Relaxed structures from a DFT study of Te on Sb's site at the intrinsic stacking fault on (111) in AlSb (F-43m)

They can include metastable forms, forms that only their symmetry keeps from distorting, and reference structures, such as a clean host or a free molecule. Many lattices were held, and may come from another functional. Learned potentials proposed many of the starting structures, and made any amorphous part.

A periodic cell with the fault and a point defect at one site (96 Al, 95 Sb and 1 Te atoms, charge +1), relaxed in r2SCAN:
192
Lattice="13.1117 -7.5701 0 0 15.1401 0 0 0 28.5801" pbc="T T T"
Sb 6.559 -3.787 2.658
Sb 10.927 -3.785 2.657
Sb 0 0 2.657
Sb 4.371 -0.001 2.657
Sb 8.741 0 2.655
Sb 2.185 3.785 2.657
Sb 6.554 3.783 2.658
Sb 10.926 3.785 2.657
Sb 0 7.573 2.658
Sb 4.371 7.57 2.655
Sb 8.741 7.569 2.657
Sb 2.186 11.355 2.657
Al 8.744 -5.048 3.546
Al 2.186 -1.262 3.542
Al 6.557 -1.263 3.541
Al 10.927 -1.261 3.541
Al 0 2.523 3.542
Al 4.368 2.522 3.546
Al 8.741 2.523 3.541
Al 2.186 6.309 3.541
Al 6.555 6.308 3.541
Al 10.927 6.308 3.543
Al 0 10.096 3.546
Al 4.372 10.093 3.541
Sb 8.743 -5.048 6.227
Sb 2.188 -1.263 6.224
Sb 6.558 -1.262 6.22
Sb 10.926 -1.26 6.22
Sb 0.001 2.525 6.224
Sb 4.369 2.522 6.227
Sb 8.74 2.522 6.22
Sb 2.186 6.31 6.22
Sb 6.554 6.308 6.22
Sb 10.925 6.307 6.224
Sb 0 10.095 6.228
Sb 4.372 10.092 6.22
Al 10.931 -6.311 7.107
Al 4.375 -2.526 7.104
Al 8.743 -2.523 7.108
Al 2.182 1.259 7.107
Al 6.557 1.259 7.108
Al 10.925 1.262 7.108
Al 4.37 5.048 7.108
Al 8.738 5.044 7.104
Al 0.001 5.051 7.104
Al 2.188 8.832 7.108
Al 6.556 8.83 7.108
Al 0.001 12.621 7.107
Sb 10.913 -6.301 9.798
Sb 4.377 -2.527 9.783
Sb 8.739 -2.521 9.787
Sb 2.201 1.269 9.798
Sb 6.56 1.262 9.787
Sb 10.926 1.258 9.787
Sb 4.373 5.049 9.787
Sb 8.735 5.043 9.783
Sb 0.001 5.053 9.783
Sb 2.186 8.828 9.787
Sb 6.553 8.832 9.787
Sb 0.001 12.6 9.799
Al 0.001 0 10.599
Al 6.56 -3.788 10.686
Al 10.928 -3.771 10.678
Al 4.384 -0.009 10.678
Al 8.742 0 10.688
Al 2.185 3.799 10.678
Al 6.553 3.783 10.687
Al 10.913 3.778 10.678
Al 0 7.574 10.686
Al 4.371 7.57 10.688
Al 8.73 7.561 10.678
Al 2.2 11.348 10.678
Sb 6.561 -3.788 13.374
Sb 10.939 -3.773 13.367
Te 0.001 -0.001 13.38
Sb 4.376 -0.017 13.367
Sb 8.741 0 13.377
Sb 2.173 3.797 13.367
Sb 6.552 3.782 13.374
Sb 10.91 3.789 13.367
Sb 0 7.575 13.374
Sb 4.371 7.57 13.377
Sb 8.737 7.553 13.367
Sb 2.203 11.358 13.367
Al 10.851 -6.265 14.31
Al 4.383 -2.531 14.298
Al 8.739 -2.524 14.289
Al 2.262 1.306 14.31
Al 6.557 1.264 14.289
Al 10.928 1.259 14.289
Al 4.373 5.046 14.289
Al 8.729 5.039 14.298
Al 0 5.06 14.298
Al 2.184 8.829 14.289
Al 6.555 8.833 14.289
Al 0.001 12.527 14.31
Sb 10.931 -6.311 16.979
Sb 4.376 -2.526 16.976
Sb 8.742 -2.523 16.97
Sb 2.182 1.259 16.979
Sb 6.557 1.262 16.97
Sb 10.927 1.261 16.97
Sb 4.371 5.047 16.97
Sb 8.738 5.044 16.976
Sb 0.001 5.052 16.976
Sb 2.186 8.831 16.97
Sb 6.556 8.831 16.97
Sb 0.001 12.621 16.979
Al 6.562 -3.788 17.873
Al 10.928 -3.776 17.87
Al 0.001 0 17.879
Al 4.379 -0.005 17.87
Al 8.742 0 17.87
Al 2.186 3.794 17.871
Al 6.552 3.782 17.873
Al 10.919 3.781 17.871
Al 0.001 7.576 17.873
Al 4.371 7.57 17.87
Al 8.734 7.565 17.87
Al 2.195 11.35 17.87
Sb 6.556 -3.785 20.542
Sb 10.926 -3.787 20.541
Sb 0 0 20.546
Sb 4.37 0.001 20.54
Sb 8.741 0 20.54
Sb 2.186 3.783 20.541
Sb 6.556 3.785 20.542
Sb 10.928 3.785 20.541
Sb 0 7.57 20.542
Sb 4.371 7.57 20.54
Sb 8.742 7.571 20.541
Sb 2.184 11.355 20.541
Al 8.74 -5.046 21.435
Al 2.188 -1.263 21.435
Al 6.556 -1.261 21.433
Al 10.926 -1.262 21.433
Al 0 2.526 21.435
Al 4.372 2.524 21.435
Al 8.742 2.523 21.433
Al 2.186 6.308 21.433
Al 6.556 6.309 21.433
Al 10.924 6.307 21.435
Al 0 10.092 21.435
Al 4.371 10.093 21.433
Sb 8.741 -5.047 24.108
Sb 2.185 -1.262 24.108
Sb 6.556 -1.262 24.106
Sb 10.927 -1.262 24.106
Sb 0 2.523 24.108
Sb 4.37 2.523 24.108
Sb 8.742 2.523 24.106
Sb 2.185 6.308 24.106
Sb 6.556 6.308 24.106
Sb 10.927 6.308 24.108
Sb 0 10.093 24.108
Sb 4.37 10.093 24.106
Al 10.927 -6.309 24.998
Al 4.371 -2.524 24.998
Al 8.741 -2.523 24.997
Al 2.185 1.262 24.998
Al 6.556 1.261 24.997
Al 10.927 1.261 24.997
Al 0 5.047 24.998
Al 4.371 5.047 24.997
Al 8.741 5.046 24.998
Al 2.186 8.831 24.997
Al 6.556 8.832 24.997
Al 0 12.617 24.998
Sb 10.927 -6.309 27.672
Sb 4.372 -2.524 27.673
Sb 8.742 -2.524 27.671
Sb 2.185 1.261 27.672
Sb 6.556 1.261 27.671
Sb 10.927 1.262 27.672
Sb 0 5.048 27.673
Sb 4.37 5.046 27.672
Sb 8.74 5.046 27.673
Sb 2.186 8.832 27.671
Sb 6.556 8.831 27.671
Sb 0 12.617 27.673
Al 6.558 -3.786 28.56
Al 10.927 -3.785 28.56
Al 0 0 28.56
Al 4.371 0 28.56
Al 8.741 0 28.558
Al 2.185 3.785 28.56
Al 6.555 3.784 28.561
Al 10.927 3.785 28.56
Al 0 7.571 28.561
Al 4.371 7.57 28.558
Al 8.742 7.57 28.56
Al 2.186 11.355 28.56

A periodic cell with the fault and a point defect at one site (96 Al, 95 Sb and 1 Te atoms, charge +1), relaxed in r2SCAN:
192
Lattice="13.1117 -7.5701 0 0 15.1401 0 0 0 28.5801" pbc="T T T"
Sb 6.556 -3.785 2.66
Sb 10.926 -3.785 2.658
Sb 0 0 2.659
Sb 4.371 0 2.659
Sb 8.741 -0.001 2.66
Sb 2.185 3.785 2.659
Sb 6.556 3.785 2.658
Sb 10.926 3.785 2.66
Sb 0 7.57 2.66
Sb 4.37 7.57 2.66
Sb 8.741 7.569 2.66
Sb 2.185 11.355 2.658
Al 8.742 -5.047 3.548
Al 2.185 -1.262 3.546
Al 6.556 -1.262 3.547
Al 10.927 -1.262 3.548
Al 0 2.523 3.546
Al 4.371 2.523 3.546
Al 8.74 2.523 3.548
Al 2.186 6.308 3.547
Al 6.555 6.308 3.548
Al 10.927 6.308 3.547
Al 0 10.094 3.548
Al 4.371 10.094 3.548
Sb 8.743 -5.047 6.225
Sb 2.186 -1.262 6.224
Sb 6.557 -1.262 6.224
Sb 10.928 -1.262 6.225
Sb 0 2.523 6.224
Sb 4.371 2.524 6.224
Sb 8.741 2.523 6.225
Sb 2.186 6.309 6.224
Sb 6.555 6.308 6.225
Sb 10.926 6.308 6.224
Sb 0 10.095 6.225
Sb 4.371 10.095 6.225
Al 10.928 -6.31 7.112
Al 4.372 -2.522 7.112
Al 8.742 -2.523 7.11
Al 2.186 1.262 7.107
Al 6.555 1.261 7.111
Al 10.927 1.262 7.11
Al 0.002 5.046 7.111
Al 4.37 5.047 7.111
Al 8.741 5.046 7.11
Al 2.186 8.832 7.11
Al 6.556 8.832 7.11
Al 0 12.618 7.112
Sb 10.927 -6.309 9.792
Sb 4.372 -2.523 9.791
Sb 8.741 -2.523 9.787
Sb 2.186 1.262 9.789
Sb 6.556 1.261 9.791
Sb 10.927 1.262 9.788
Sb 0.001 5.047 9.791
Sb 4.37 5.047 9.791
Sb 8.742 5.047 9.787
Sb 2.186 8.831 9.787
Sb 6.556 8.832 9.788
Sb 0 12.617 9.792
Al 6.558 -3.785 10.681
Al 10.926 -3.784 10.678
Al 0.002 0.001 10.681
Al 4.37 0.001 10.68
Al 8.743 0 10.681
Al 2.186 3.783 10.68
Al 6.558 3.786 10.678
Al 10.926 3.784 10.681
Al 0.001 7.572 10.681
Al 4.371 7.572 10.681
Al 8.74 7.57 10.681
Al 2.186 11.354 10.678
Sb 6.559 -3.787 13.371
Sb 10.921 -3.782 13.368
Sb 4.386 -0.009 13.384
Sb 8.745 -0.001 13.372
Sb 2.185 3.802 13.384
Sb 6.562 3.788 13.368
Sb 10.923 3.783 13.371
Sb 0 7.574 13.372
Sb 4.371 7.574 13.372
Sb 8.738 7.569 13.371
Sb 13.097 7.562 13.384
Sb 2.186 11.349 13.368
Al 2.186 1.262 14.185
Al 10.914 -6.3 14.266
Al 8.738 -2.521 14.275
Al 13.098 -2.517 14.266
Al 6.568 1.27 14.266
Al 10.927 1.262 14.275
Al 8.744 5.049 14.275
Al 4.384 5.054 14.266
Al 2.185 8.828 14.275
Al 6.556 8.832 14.275
Al 0.001 12.602 14.266
Al 4.37 12.602 14.266
Sb 10.922 -6.292 16.954
Sb 8.738 -2.521 16.962
Sb 13.095 -2.527 16.954
Te 2.185 1.262 16.964
Sb 6.562 1.278 16.954
Sb 10.927 1.262 16.963
Sb 4.388 5.044 16.954
Sb 8.745 5.049 16.962
Sb 2.186 8.827 16.962
Sb 6.557 8.832 16.963
Sb 0.012 12.604 16.954
Sb 4.36 12.604 16.954
Al 6.559 -3.785 17.87
Al 10.915 -3.778 17.879
Al 4.447 -0.043 17.89
Al 8.744 -0.002 17.87
Al 6.568 3.792 17.879
Al 10.924 3.785 17.87
Al 2.186 3.874 17.891
Al 13.035 7.526 17.892
Al 0.001 7.573 17.87
Al 4.37 7.574 17.87
Al 8.74 7.568 17.87
Al 2.186 11.342 17.879
Sb 10.919 -3.781 20.546
Sb 0.01 0.006 20.55
Sb 4.36 0.006 20.549
Sb 8.741 0.003 20.54
Sb 13.109 -0.002 20.54
Sb 2.185 3.773 20.549
Sb 6.563 3.789 20.545
Sb 10.929 3.784 20.54
Sb 4.373 7.568 20.54
Sb 8.742 7.573 20.54
Sb 2.185 11.347 20.546
Sb 6.553 11.354 20.54
Al 13.099 -5.039 21.442
Al 6.56 -1.264 21.431
Al 10.924 -1.258 21.44
Al 4.384 2.531 21.442
Al 8.746 2.524 21.44
Al 13.11 2.52 21.44
Al 2.185 6.314 21.432
Al 6.558 6.312 21.44
Al 10.922 6.306 21.432
Al 4.373 10.09 21.44
Al 8.737 10.094 21.44
Al 2.186 13.864 21.442
Sb 8.739 -5.046 24.111
Sb 2.185 -1.262 24.111
Sb 6.552 -1.26 24.104
Sb 10.925 -1.26 24.11
Sb -0.001 2.523 24.112
Sb 4.371 2.523 24.112
Sb 8.743 2.524 24.11
Sb 2.185 6.305 24.104
Sb 6.557 6.309 24.11
Sb 10.93 6.31 24.104
Sb -0.001 10.091 24.111
Sb 4.371 10.091 24.111
Al 10.924 -6.308 25.002
Al 8.739 -2.522 25
Al 2.185 1.262 25.002
Al 6.558 1.262 25.002
Al 10.926 1.262 25.005
Al -0.001 5.048 25.002
Al 4.372 5.048 25.002
Al 8.743 5.048 25
Al 2.185 8.829 25
Al 6.556 8.832 25.005
Al -0.001 12.615 25.002
Al 4.371 12.615 25.002
Sb 10.926 -6.309 27.674
Sb 4.371 -2.524 27.674
Sb 8.74 -2.523 27.673
Sb 2.185 1.261 27.674
Sb 6.556 1.261 27.674
Sb 10.926 1.261 27.677
Sb 0 5.047 27.674
Sb 4.37 5.047 27.674
Sb 8.742 5.047 27.673
Sb 2.185 8.83 27.673
Sb 6.556 8.831 27.677
Sb -0.001 12.616 27.674
Al 6.556 -3.785 28.566
Al 10.926 -3.785 28.563
Al 0 0 28.564
Al 4.371 0 28.564
Al 8.741 -0.001 28.566
Al 2.185 3.785 28.564
Al 6.556 3.785 28.563
Al 10.926 3.785 28.566
Al 0 7.57 28.566
Al 4.37 7.57 28.566
Al 8.741 7.569 28.566
Al 2.185 11.354 28.563

A periodic cell with the fault and a point defect at one site (96 Al, 95 Sb and 1 Te atoms, charge +1), relaxed in r2SCAN:
192
Lattice="13.1117 -7.5701 0 0 15.1401 0 0 0 28.5801" pbc="T T T"
Sb 6.557 -3.787 2.653
Sb 10.929 -3.786 2.659
Sb 4.373 -0.001 2.654
Sb 8.743 -0.001 2.653
Sb 2.185 3.787 2.654
Sb 6.554 3.784 2.659
Sb 10.925 3.784 2.653
Sb -0.001 7.572 2.653
Sb 4.371 7.572 2.653
Sb 8.739 7.569 2.653
Sb 13.11 7.569 2.654
Sb 2.185 11.358 2.659
Al 2.186 -1.256 3.538
Al 6.56 -1.264 3.536
Al 10.928 -1.261 3.541
Al 0.005 2.521 3.538
Al 4.366 2.521 3.538
Al 8.741 2.521 3.541
Al 13.11 2.525 3.54
Al 2.185 6.312 3.536
Al 6.554 6.309 3.541
Al 10.923 6.306 3.536
Al 4.372 10.095 3.541
Al 8.742 10.091 3.54
Sb 8.739 -5.047 6.22
Sb 13.098 -5.039 6.23
Sb 6.563 -1.266 6.216
Sb 10.925 -1.259 6.221
Sb 4.385 2.531 6.229
Sb 8.744 2.523 6.221
Sb 2.185 6.317 6.216
Sb 6.557 6.311 6.221
Sb 10.919 6.304 6.216
Sb -0.001 10.091 6.221
Sb 4.372 10.091 6.221
Sb 2.185 13.863 6.23
Al 2.186 1.262 7.026
Al 4.385 -2.528 7.105
Al 8.746 -2.526 7.114
Al 6.567 1.252 7.105
Al 10.927 1.262 7.116
Al 8.736 5.044 7.114
Al 13.098 5.043 7.105
Al 0.003 5.061 7.105
Al 4.367 5.061 7.105
Al 2.185 8.838 7.114
Al 6.556 8.832 7.116
Al 10.916 8.822 7.105
Sb 10.921 -6.294 9.782
Sb 8.738 -2.521 9.789
Sb 13.096 -2.526 9.782
Te 2.185 1.262 9.795
Sb 6.561 1.276 9.782
Sb 10.927 1.262 9.792
Sb 4.386 5.044 9.782
Sb 8.745 5.049 9.79
Sb 2.185 8.828 9.789
Sb 6.556 8.832 9.792
Sb 0.01 12.605 9.782
Sb 4.361 12.605 9.782
Al 6.56 -3.785 10.702
Al 10.916 -3.778 10.709
Al 4.447 -0.044 10.726
Al 8.743 -0.003 10.702
Al 6.567 3.791 10.709
Al 10.923 3.785 10.702
Al 2.185 3.873 10.725
Al 13.036 7.526 10.726
Al 0.002 7.573 10.702
Al 4.369 7.573 10.702
Al 8.74 7.567 10.702
Al 2.186 11.343 10.709
Sb 6.557 -3.786 13.384
Sb 10.923 -3.783 13.387
Sb 0.004 0.002 13.393
Sb 4.367 0.002 13.393
Sb 8.742 0 13.383
Sb 2.185 3.781 13.393
Sb 6.559 3.787 13.387
Sb 10.926 3.785 13.384
Sb 0 7.571 13.384
Sb 4.37 7.571 13.384
Sb 8.74 7.57 13.384
Sb 2.185 11.351 13.387
Al 10.918 -6.303 14.289
Al 8.737 -2.521 14.292
Al 13.103 -2.518 14.289
Al 2.185 1.262 14.299
Al 6.564 1.267 14.289
Al 10.926 1.262 14.29
Al 8.745 5.049 14.292
Al 4.379 5.052 14.289
Al 2.185 8.828 14.292
Al 6.556 8.832 14.29
Al 0 12.607 14.289
Al 4.37 12.607 14.289
Sb 10.927 -6.309 16.97
Sb 4.372 -2.522 16.97
Sb 8.742 -2.523 16.973
Sb 2.186 1.262 16.977
Sb 6.556 1.261 16.97
Sb 10.927 1.262 16.972
Sb 0.002 5.047 16.971
Sb 4.37 5.047 16.971
Sb 8.742 5.047 16.973
Sb 2.186 8.832 16.973
Sb 6.556 8.832 16.972
Sb 0 12.618 16.971
Al 6.557 -3.785 17.867
Al 10.928 -3.785 17.866
Al 4.374 -0.001 17.869
Al 8.743 0 17.867
Al 2.186 3.788 17.869
Al 6.556 3.785 17.866
Al 10.927 3.785 17.867
Al 0.001 7.571 17.867
Al 4.371 7.571 17.867
Al 8.741 7.57 17.867
Al 13.11 7.569 17.869
Al 2.186 11.356 17.866
Sb 6.556 -3.785 20.539
Sb 10.927 -3.785 20.538
Sb 0 0 20.54
Sb 4.371 0 20.54
Sb 8.741 0.001 20.539
Sb 2.186 3.785 20.54
Sb 6.556 3.785 20.538
Sb 10.927 3.785 20.539
Sb 0 7.57 20.539
Sb 4.371 7.57 20.539
Sb 8.742 7.571 20.539
Sb 2.186 11.355 20.538
Al 8.742 -5.046 21.429
Al 2.186 -1.262 21.429
Al 6.557 -1.262 21.43
Al 10.926 -1.262 21.429
Al 0 2.524 21.429
Al 4.371 2.524 21.429
Al 8.742 2.524 21.429
Al 2.186 6.309 21.43
Al 6.557 6.308 21.429
Al 10.926 6.308 21.43
Al 0.001 10.093 21.429
Al 4.371 10.093 21.429
Sb 8.742 -5.047 24.104
Sb 2.185 -1.262 24.104
Sb 6.557 -1.262 24.105
Sb 10.927 -1.262 24.104
Sb 0 2.523 24.104
Sb 4.371 2.523 24.104
Sb 8.741 2.523 24.104
Sb 2.185 6.309 24.105
Sb 6.556 6.308 24.104
Sb 10.926 6.308 24.105
Sb 0 10.094 24.104
Sb 4.37 10.094 24.104
Al 10.927 -6.308 24.992
Al 4.371 -2.523 24.992
Al 8.742 -2.524 24.993
Al 2.186 1.262 24.991
Al 6.556 1.262 24.993
Al 10.927 1.262 24.991
Al 0 5.047 24.992
Al 4.371 5.047 24.993
Al 8.74 5.046 24.993
Al 2.186 8.833 24.993
Al 6.556 8.832 24.991
Al 0 12.617 24.992
Sb 10.926 -6.309 27.67
Sb 4.371 -2.524 27.67
Sb 8.743 -2.525 27.671
Sb 2.185 1.262 27.668
Sb 6.556 1.261 27.67
Sb 10.926 1.262 27.667
Sb 0 5.047 27.67
Sb 4.37 5.047 27.67
Sb 8.739 5.045 27.671
Sb 2.185 8.834 27.671
Sb 6.556 8.832 27.667
Sb 0 12.617 27.67
Al 6.557 -3.786 28.554
Al 10.929 -3.786 28.558
Al 0 0 28.554
Al 4.37 0 28.554
Al 8.742 -0.001 28.554
Al 2.185 3.785 28.554
Al 6.554 3.784 28.558
Al 10.926 3.785 28.554
Al 0 7.571 28.554
Al 4.371 7.571 28.554
Al 8.74 7.57 28.554
Al 2.185 11.358 28.558

A periodic cell with the fault and a point defect at one site (96 Al, 95 Sb and 1 Te atoms, charge +1), relaxed in r2SCAN:
192
Lattice="13.1117 -7.5701 0 0 15.1401 0 0 0 28.5801" pbc="T T T"
Sb 10.911 -3.786 2.647
Sb 4.375 0.015 2.647
Sb 2.2 3.784 2.647
Sb 10.936 3.774 2.647
Sb 8.736 7.586 2.647
Sb 2.176 11.345 2.647
Sb 6.553 -3.782 2.655
Te -0.001 0.002 2.66
Sb 8.741 0.001 2.656
Sb 6.559 3.788 2.655
Sb 0 7.568 2.655
Sb 4.371 7.571 2.656
Al 8.731 -5.04 3.568
Al 2.26 -1.304 3.584
Al 6.558 -1.263 3.56
Al 10.928 -1.257 3.56
Al 4.381 2.53 3.568
Al 8.738 2.524 3.56
Al 0 2.614 3.585
Al 2.184 6.313 3.56
Al 6.554 6.307 3.56
Al 10.85 6.265 3.585
Al 0 10.083 3.568
Al 4.374 10.094 3.56
Sb 8.734 -5.042 6.236
Sb 2.175 -1.255 6.242
Sb 6.556 -1.258 6.231
Sb 10.924 -1.263 6.231
Sb 0 2.512 6.243
Sb 4.377 2.528 6.236
Sb 8.744 2.523 6.231
Sb 2.188 6.307 6.231
Sb 6.556 6.312 6.231
Sb 10.937 6.315 6.243
Sb 0 10.087 6.236
Sb 4.368 10.093 6.231
Al 10.913 -6.3 7.135
Al 4.375 -2.525 7.123
Al 8.739 -2.519 7.131
Al 2.199 1.27 7.135
Al 6.56 1.262 7.131
Al 10.925 1.259 7.131
Al 8.736 5.045 7.123
Al 0 5.053 7.123
Al 4.373 5.051 7.131
Al 2.187 8.829 7.131
Al 6.552 8.832 7.131
Al 0 12.602 7.135
Sb 10.926 -6.308 9.803
Sb 4.368 -2.521 9.794
Sb 8.74 -2.522 9.8
Sb 2.186 1.262 9.803
Sb 6.558 1.262 9.8
Sb 10.926 1.26 9.8
Sb 0 5.043 9.795
Sb 4.372 5.048 9.8
Sb 8.744 5.049 9.795
Sb 2.186 8.83 9.8
Sb 6.554 8.833 9.8
Sb 0 12.617 9.803
Al 6.554 -3.784 10.696
Al 10.925 -3.783 10.698
Al 0 0 10.7
Al 4.373 0 10.698
Al 8.741 0 10.7
Al 2.187 3.787 10.698
Al 6.558 3.786 10.696
Al 10.926 3.784 10.698
Al 0 7.568 10.696
Al 4.371 7.57 10.7
Al 8.739 7.571 10.698
Al 2.187 11.354 10.698
Sb 6.555 -3.785 13.38
Sb 10.927 -3.785 13.382
Sb 0 0 13.382
Sb 4.371 -0.001 13.382
Sb 8.741 0 13.383
Sb 2.185 3.785 13.382
Sb 6.556 3.785 13.38
Sb 10.926 3.785 13.382
Sb 0 7.569 13.38
Sb 4.37 7.57 13.383
Sb 8.741 7.569 13.382
Sb 2.186 11.355 13.382
Al 10.926 -6.308 14.281
Al 4.371 -2.524 14.282
Al 8.741 -2.524 14.28
Al 2.186 1.262 14.281
Al 6.556 1.262 14.281
Al 10.927 1.261 14.281
Al 0 5.047 14.282
Al 4.371 5.046 14.281
Al 8.74 5.046 14.282
Al 2.185 8.831 14.281
Al 6.556 8.832 14.28
Al 0 12.616 14.281
Sb 10.927 -6.308 16.966
Sb 4.372 -2.523 16.968
Sb 8.742 -2.523 16.966
Sb 2.186 1.262 16.966
Sb 6.556 1.262 16.966
Sb 10.927 1.263 16.966
Sb 0 5.048 16.968
Sb 4.371 5.047 16.966
Sb 8.741 5.047 16.968
Sb 2.185 8.833 16.966
Sb 6.557 8.832 16.966
Sb 0 12.617 16.966
Al 6.558 -3.785 17.859
Al 10.927 -3.785 17.858
Al 0.001 0.001 17.856
Al 4.371 0.001 17.858
Al 8.742 0.001 17.856
Al 2.186 3.785 17.858
Al 6.555 3.785 17.859
Al 10.927 3.786 17.858
Al 0.001 7.572 17.859
Al 4.371 7.571 17.856
Al 8.742 7.571 17.858
Al 2.186 11.356 17.858
Sb 6.558 -3.785 20.535
Sb 10.927 -3.784 20.534
Sb 0 0.001 20.533
Sb 4.371 0.001 20.534
Sb 8.741 0.001 20.531
Sb 2.185 3.786 20.534
Sb 6.554 3.785 20.535
Sb 10.926 3.786 20.534
Sb 0 7.574 20.535
Sb 4.371 7.571 20.531
Sb 8.741 7.571 20.534
Sb 2.186 11.356 20.534
Al 8.744 -5.047 21.423
Al 2.185 -1.26 21.418
Al 6.557 -1.261 21.418
Al 10.927 -1.26 21.418
Al 0 2.524 21.418
Al 4.368 2.523 21.423
Al 8.741 2.524 21.418
Al 2.186 6.31 21.418
Al 6.555 6.309 21.418
Al 10.927 6.31 21.418
Al 0 10.097 21.423
Al 4.372 10.094 21.418
Sb 8.743 -5.047 24.104
Sb 2.187 -1.262 24.099
Sb 6.558 -1.261 24.097
Sb 10.926 -1.258 24.097
Sb 0 2.527 24.099
Sb 4.368 2.523 24.104
Sb 8.739 2.523 24.097
Sb 2.186 6.312 24.097
Sb 6.554 6.309 24.097
Sb 10.924 6.309 24.099
Sb 0 10.097 24.104
Sb 4.372 10.093 24.097
Al 10.931 -6.31 24.983
Al 4.374 -2.524 24.981
Al 8.743 -2.521 24.985
Al 2.181 1.26 24.983
Al 6.556 1.261 24.985
Al 10.925 1.264 24.985
Al 4.369 5.049 24.985
Al 8.738 5.046 24.981
Al 0 5.052 24.981
Al 2.187 8.834 24.985
Al 6.556 8.831 24.985
Al 0 12.623 24.983
Sb 10.913 -6.299 27.674
Sb 4.378 -2.526 27.66
Sb 8.74 -2.52 27.665
Sb 2.199 1.271 27.674
Sb 6.558 1.263 27.665
Sb 10.925 1.261 27.665
Sb 4.372 5.05 27.665
Sb 8.734 5.044 27.66
Sb 0 5.057 27.66
Sb 2.186 8.831 27.665
Sb 6.553 8.833 27.665
Sb 0 12.603 27.674
Al 10.93 -3.769 28.549
Al 0 0.001 28.471
Al 4.381 -0.009 28.549
Al 2.182 3.801 28.549
Al 10.913 3.782 28.549
Al 8.731 7.562 28.549
Al 2.199 11.352 28.549
Al 6.561 -3.787 28.558
Al 8.741 0.001 28.559
Al 6.551 3.784 28.558
Al 0 7.577 28.559
Al 4.371 7.571 28.559
